Relaxed structures: P21/c HfO2(10-1) on Pna21 CdP2(010)

3 cells of HfO2(10-1) on 2 of CdP2(010), with [010] along [001]; the film is strained by +0.0% and −1.3% in the plane and +0.6% along its normal. The learned potential PET-MAD placed the film on the substrate, for up to three pairs of terminations. DFT then relaxed up to 6 Å on each side of the interface, with the rest of the substrate held and the rest of the film rigid, and the same atoms of each slab alone.

The interface (28 Cd, 60 Hf, 120 O and 56 P atoms), relaxed in r2SCAN+rVV10:
264
Lattice="5.1701 0 0 0 19.8384 0 0 0 53.76" pbc="T T F"
Cd 5.036 1.208 6.536
Cd 5.036 11.127 6.536
P 3.156 9.587 6.958
P 3.156 19.506 6.958
P 1.864 1.167 8.017
P 1.864 11.086 8.017
P 4.423 8.567 8.416
P 4.423 18.486 8.416
Cd 2.388 3.349 9.184
Cd 2.388 13.268 9.184
P 0.7 9.915 9.461
P 0.7 19.834 9.461
P 0.666 5.179 9.578
P 0.666 15.098 9.578
Cd 2.645 8.373 10.289
Cd 2.645 18.293 10.289
P 4.42 3.811 10.63
P 4.42 13.73 10.63
P 1.766 6.155 11.185
P 1.766 16.074 11.185
Cd 5.155 1.514 11.438
Cd 5.155 11.433 11.438
P 3.342 4.927 12.146
P 3.342 14.847 12.146
P 3.357 9.857 12.359
P 3.357 19.776 12.359
Cd 0.003 6.48 13.044
Cd 0.003 16.4 13.044
P 1.79 1.186 13.268
P 1.79 11.105 13.268
P 4.375 8.733 13.903
P 4.375 18.652 13.903
Cd 2.588 3.439 14.126
Cd 2.588 13.358 14.126
P 0.772 0.062 14.811
P 0.772 9.981 14.811
P 0.772 5.022 15.06
P 0.772 14.941 15.06
Cd 2.588 8.398 15.745
Cd 2.588 18.318 15.745
P 4.375 3.774 15.969
P 4.375 13.693 15.969
P 1.79 6.145 16.604
P 1.79 16.065 16.604
Cd 0.003 1.521 16.828
Cd 0.003 11.44 16.828
P 3.357 4.897 17.513
P 3.357 14.817 17.513
P 3.357 9.857 17.762
P 3.357 19.776 17.762
Cd 0.003 6.48 18.447
Cd 0.003 16.4 18.447
P 1.79 1.186 18.67
P 1.79 11.105 18.67
P 4.375 8.733 19.305
P 4.375 18.652 19.305
Cd 2.588 3.439 19.529
Cd 2.588 13.358 19.529
P 0.743 0.089 20.233
P 0.755 10.009 20.232
P 0.783 5.024 20.448
P 0.781 14.937 20.443
Cd 2.539 18.316 21.098
Cd 2.582 8.466 21.154
P 4.385 13.65 21.346
P 4.364 3.789 21.388
P 1.88 6.134 21.964
P 1.892 15.995 21.988
Cd 0.037 1.582 22.323
Cd 0.145 11.505 22.336
P 3.274 4.747 23.022
P 3.264 14.547 22.986
P 3.213 0.053 23.066
P 3.334 10.016 23.145
Cd 4.995 6.587 23.368
Cd 5.001 16.318 23.397
P 1.78 1.296 24.261
P 1.896 11.351 24.26
P 4.307 18.538 24.345
P 4.444 8.771 24.518
P 0.633 19.714 25.428
P 0.727 10.105 25.606
Cd 2.569 18.279 26.14
Cd 2.684 8.727 26.34
O 4.831 15.46 27.122
O 4.559 2.295 27.254
O 4.443 8.566 27.65
Hf 5.022 0.482 27.952
Hf 4.996 13.656 28.044
O 3.932 18.317 28.022
O 3.961 11.748 28.075
O 1.397 5.323 28.214
O 4.085 5.231 28.255
O 1.264 12.177 28.348
O 1.268 18.582 28.339
Hf 0.171 10.293 28.371
Hf 0.145 3.609 28.488
Hf 0.118 16.826 28.527
Hf 0.09 6.969 28.594
O 1.51 8.528 28.653
O 1.094 1.699 28.963
O 0.906 14.905 29.186
O 3.548 0.62 29.338
O 3.499 13.907 29.315
O 3.648 7.193 29.721
Hf 2.773 5.293 29.802
Hf 2.777 11.946 29.793
Hf 2.782 18.547 29.824
O 3.87 3.346 30.008
O 3.875 10 30.021
O 3.85 16.598 30.002
O 1.297 10.442 30.31
O 1.323 3.811 30.382
O 1.346 17.038 30.39
Hf 2.391 1.879 30.498
Hf 2.393 8.589 30.484
Hf 2.377 15.124 30.549
O 1.226 6.721 30.57
O 1.691 19.817 31.043
O 1.753 13.199 31.113
O 4.31 12.139 31.275
O 4.293 18.726 31.294
O 4.127 5.448 31.437
Hf 4.937 3.594 31.927
Hf 4.949 10.26 31.908
Hf 4.959 16.85 31.928
O 3.925 1.658 32.059
O 3.905 8.288 32.094
O 3.931 14.899 32.061
O 1.264 2.103 32.34
O 1.268 8.677 32.294
Hf 0.142 6.767 32.448
O 1.257 15.349 32.365
Hf 0.216 0.163 32.459
Hf 0.223 13.398 32.458
O 0.845 4.878 33.121
O 0.845 11.491 33.121
O 0.845 18.104 33.121
O 3.429 3.804 33.28
O 3.429 10.417 33.28
O 3.429 17.029 33.28
Hf 2.802 1.887 33.914
Hf 2.802 8.499 33.914
Hf 2.802 15.112 33.914
O 3.837 6.549 34.053
O 3.837 13.162 34.053
O 3.837 19.775 34.053
O 1.328 0.414 34.331
O 1.328 7.027 34.331
O 1.328 13.639 34.331
Hf 2.364 5.076 34.471
Hf 2.364 11.689 34.471
Hf 2.364 18.302 34.471
O 1.736 3.159 35.108
O 1.736 9.772 35.108
O 1.736 16.384 35.108
O 4.321 2.084 35.267
O 4.321 8.697 35.267
O 4.321 15.31 35.267
Hf 4.949 0.168 35.902
Hf 4.949 6.781 35.902
Hf 4.949 13.394 35.902
O 3.915 4.831 36.04
O 3.915 11.444 36.04
O 3.915 18.057 36.04
O 1.253 5.307 36.319
O 1.253 11.92 36.319
O 1.253 18.533 36.319
Hf 0.217 3.357 36.458
Hf 0.217 9.97 36.458
Hf 0.217 16.583 36.458
O 0.845 1.44 37.094
O 0.845 8.052 37.094
O 0.845 14.665 37.094
O 3.429 0.365 37.253
O 3.429 6.978 37.253
O 3.429 13.591 37.253
Hf 2.802 5.061 37.888
Hf 2.802 11.674 37.888
Hf 2.802 18.287 37.888
O 3.837 3.111 38.026
O 3.837 9.723 38.026
O 3.837 16.336 38.026
O 1.328 3.588 38.305
O 1.328 10.201 38.305
O 1.328 16.814 38.305
Hf 2.364 1.637 38.445
Hf 2.364 8.25 38.445
Hf 2.364 14.863 38.445
O 1.736 6.333 39.081
O 1.736 12.946 39.081
O 1.736 19.559 39.081
O 4.321 5.259 39.24
O 4.321 11.871 39.24
O 4.321 18.484 39.24
Hf 4.949 3.342 39.875
Hf 4.949 9.955 39.875
Hf 4.949 16.568 39.875
O 3.915 1.393 40.014
O 3.915 8.005 40.014
O 3.915 14.618 40.014
O 1.253 1.868 40.292
O 1.253 8.481 40.292
O 1.253 15.094 40.292
Hf 0.217 6.531 40.431
Hf 0.217 13.144 40.431
Hf 0.217 19.757 40.431
O 0.845 4.614 41.068
O 0.845 11.226 41.068
O 0.845 17.839 41.068
O 3.429 3.539 41.226
O 3.429 10.152 41.226
O 3.429 16.765 41.226
Hf 2.799 1.643 41.892
Hf 2.799 8.256 41.892
Hf 2.799 14.868 41.892
O 3.84 6.293 41.999
O 3.84 12.905 41.999
O 3.84 19.518 41.999
O 1.339 0.135 42.282
O 1.339 6.747 42.282
O 1.339 13.36 42.282
Hf 2.362 4.784 42.435
Hf 2.362 11.397 42.435
Hf 2.362 18.009 42.435
O 1.708 2.915 43.083
O 1.708 9.527 43.083
O 1.708 16.14 43.083
O 4.298 1.833 43.271
O 4.298 8.446 43.271
O 4.298 15.059 43.271
Hf 4.958 6.515 43.8
Hf 4.958 13.128 43.8
Hf 4.958 19.741 43.8
O 3.913 4.597 44.003
O 3.913 11.21 44.003
O 3.913 17.823 44.003
O 1.265 5.06 44.358
O 1.265 11.673 44.358
O 1.265 18.286 44.358
Hf 0.164 3.104 44.562
Hf 0.164 9.716 44.562
Hf 0.164 16.329 44.562
O 0.908 1.152 45.011
O 0.908 7.765 45.011
O 0.908 14.378 45.011
O 3.549 0.129 45.211
O 3.549 6.742 45.211
O 3.549 13.354 45.211
Hf 2.683 4.799 45.858
Hf 2.683 11.412 45.858
Hf 2.683 18.025 45.858
O 3.822 2.981 46.057
O 3.822 9.594 46.057
O 3.822 16.206 46.057
Hf 2.409 1.393 46.248
Hf 2.409 8.006 46.248
Hf 2.409 14.618 46.248
O 1.359 3.305 46.28
O 1.359 9.918 46.28
O 1.359 16.53 46.28
O 2.187 6.242 47.195
O 2.187 12.855 47.195
O 2.187 19.468 47.195

The strained slab of P21/c HfO2(10-1) alone (60 Hf and 120 O atoms), relaxed in r2SCAN+rVV10:
180
Lattice="5.1701 0 0 0 19.8384 0 0 0 33.6" pbc="T T F"
O 4.889 2.189 6.793
O 4.898 8.801 6.793
O 4.879 15.415 6.791
O 3.951 5.113 7.725
O 3.951 11.726 7.723
O 3.951 18.34 7.724
Hf 4.992 0.428 7.755
Hf 4.992 7.041 7.757
Hf 4.992 13.653 7.751
O 1.235 12.076 7.949
O 1.233 18.689 7.949
O 1.233 5.464 7.951
Hf 0.097 3.631 8.149
Hf 0.099 10.245 8.149
Hf 0.098 16.857 8.146
O 3.393 0.686 8.89
O 3.387 7.3 8.886
O 3.402 13.911 8.896
O 0.811 14.874 8.947
O 0.798 1.646 8.962
O 0.789 8.257 8.972
Hf 2.748 5.329 9.434
Hf 2.75 11.942 9.433
Hf 2.749 18.554 9.433
O 3.833 3.377 9.64
O 3.832 9.991 9.639
O 3.835 16.602 9.638
O 1.336 3.832 9.967
O 1.336 10.446 9.966
O 1.336 17.058 9.967
Hf 2.375 1.909 10.189
Hf 2.375 8.522 10.19
Hf 2.376 15.135 10.189
O 1.791 6.58 10.788
O 1.784 13.195 10.781
O 1.788 19.806 10.785
O 4.348 5.537 10.853
O 4.344 12.148 10.857
O 4.346 18.762 10.855
Hf 4.957 3.649 11.547
Hf 4.957 10.261 11.547
Hf 4.957 16.875 11.547
O 3.929 1.683 11.687
O 3.929 8.296 11.686
O 3.93 14.908 11.687
O 1.252 2.149 11.991
O 1.252 8.762 11.992
O 1.252 15.374 11.99
Hf 0.225 0.182 12.084
Hf 0.226 6.795 12.084
Hf 0.225 13.407 12.084
O 0.85 4.89 12.749
O 0.85 11.503 12.749
O 0.85 18.116 12.749
O 3.435 3.816 12.907
O 3.435 10.429 12.907
O 3.435 17.041 12.907
Hf 2.808 1.899 13.542
Hf 2.808 8.512 13.542
Hf 2.808 15.124 13.542
O 3.842 6.561 13.681
O 3.842 13.174 13.681
O 3.842 19.787 13.681
O 1.334 0.426 13.959
O 1.334 7.039 13.959
O 1.334 13.652 13.959
Hf 2.369 5.088 14.099
Hf 2.369 11.701 14.099
Hf 2.369 18.314 14.099
O 1.742 3.171 14.736
O 1.742 9.784 14.736
O 1.742 16.396 14.736
O 4.327 2.097 14.894
O 4.327 8.709 14.894
O 4.327 15.322 14.894
Hf 4.955 0.18 15.53
Hf 4.955 6.793 15.53
Hf 4.955 13.406 15.53
O 3.921 4.843 15.668
O 3.921 11.456 15.668
O 3.921 18.069 15.668
O 1.258 5.319 15.946
O 1.258 11.932 15.946
O 1.258 18.545 15.946
Hf 0.223 3.369 16.086
Hf 0.223 9.982 16.086
Hf 0.223 16.595 16.086
O 0.85 1.452 16.722
O 0.85 8.064 16.722
O 0.85 14.677 16.722
O 3.435 0.377 16.881
O 3.435 6.99 16.881
O 3.435 13.603 16.881
Hf 2.808 5.073 17.515
Hf 2.808 11.686 17.515
Hf 2.808 18.299 17.515
O 3.842 3.123 17.654
O 3.842 9.736 17.654
O 3.842 16.348 17.654
O 1.334 3.6 17.933
O 1.334 10.213 17.933
O 1.334 16.826 17.933
Hf 2.369 1.649 18.073
Hf 2.369 8.262 18.073
Hf 2.369 14.875 18.073
O 1.742 6.345 18.709
O 1.742 12.958 18.709
O 1.742 19.571 18.709
O 4.327 5.271 18.868
O 4.327 11.883 18.868
O 4.327 18.496 18.868
Hf 4.955 3.354 19.503
Hf 4.955 9.967 19.503
Hf 4.955 16.58 19.503
O 3.921 1.405 19.641
O 3.921 8.017 19.641
O 3.921 14.63 19.641
O 1.258 1.881 19.92
O 1.258 8.493 19.92
O 1.258 15.106 19.92
Hf 0.223 6.543 20.059
Hf 0.223 13.156 20.059
Hf 0.223 19.769 20.059
O 0.85 4.626 20.695
O 0.85 11.239 20.695
O 0.85 17.851 20.695
O 3.435 3.551 20.854
O 3.435 10.164 20.854
O 3.435 16.777 20.854
Hf 2.804 1.655 21.52
Hf 2.804 8.268 21.52
Hf 2.804 14.88 21.52
O 3.845 6.305 21.627
O 3.845 12.917 21.627
O 3.845 19.53 21.627
O 1.345 0.147 21.91
O 1.345 6.76 21.91
O 1.345 13.372 21.91
Hf 2.368 4.796 22.062
Hf 2.368 11.409 22.062
Hf 2.368 18.022 22.062
O 1.713 2.927 22.71
O 1.713 9.539 22.71
O 1.713 16.152 22.71
O 4.303 1.845 22.899
O 4.303 8.458 22.899
O 4.303 15.071 22.899
Hf 4.963 6.527 23.428
Hf 4.963 13.14 23.428
Hf 4.963 19.753 23.428
O 3.919 4.609 23.631
O 3.919 11.222 23.631
O 3.919 17.835 23.631
O 1.271 5.072 23.985
O 1.271 11.685 23.985
O 1.271 18.298 23.985
Hf 0.17 3.116 24.19
Hf 0.17 9.729 24.19
Hf 0.17 16.341 24.19
O 0.914 1.164 24.639
O 0.914 7.777 24.639
O 0.914 14.39 24.639
O 3.554 0.141 24.839
O 3.554 6.754 24.839
O 3.554 13.366 24.839
Hf 2.689 4.811 25.486
Hf 2.689 11.424 25.486
Hf 2.689 18.037 25.486
O 3.828 2.993 25.684
O 3.828 9.606 25.684
O 3.828 16.218 25.684
Hf 2.414 1.405 25.876
O 1.365 3.317 25.908
Hf 2.414 8.018 25.876
O 1.365 9.93 25.908
Hf 2.414 14.63 25.876
O 1.365 16.543 25.908
O 2.192 6.254 26.823
O 2.192 12.867 26.823
O 2.192 19.48 26.823
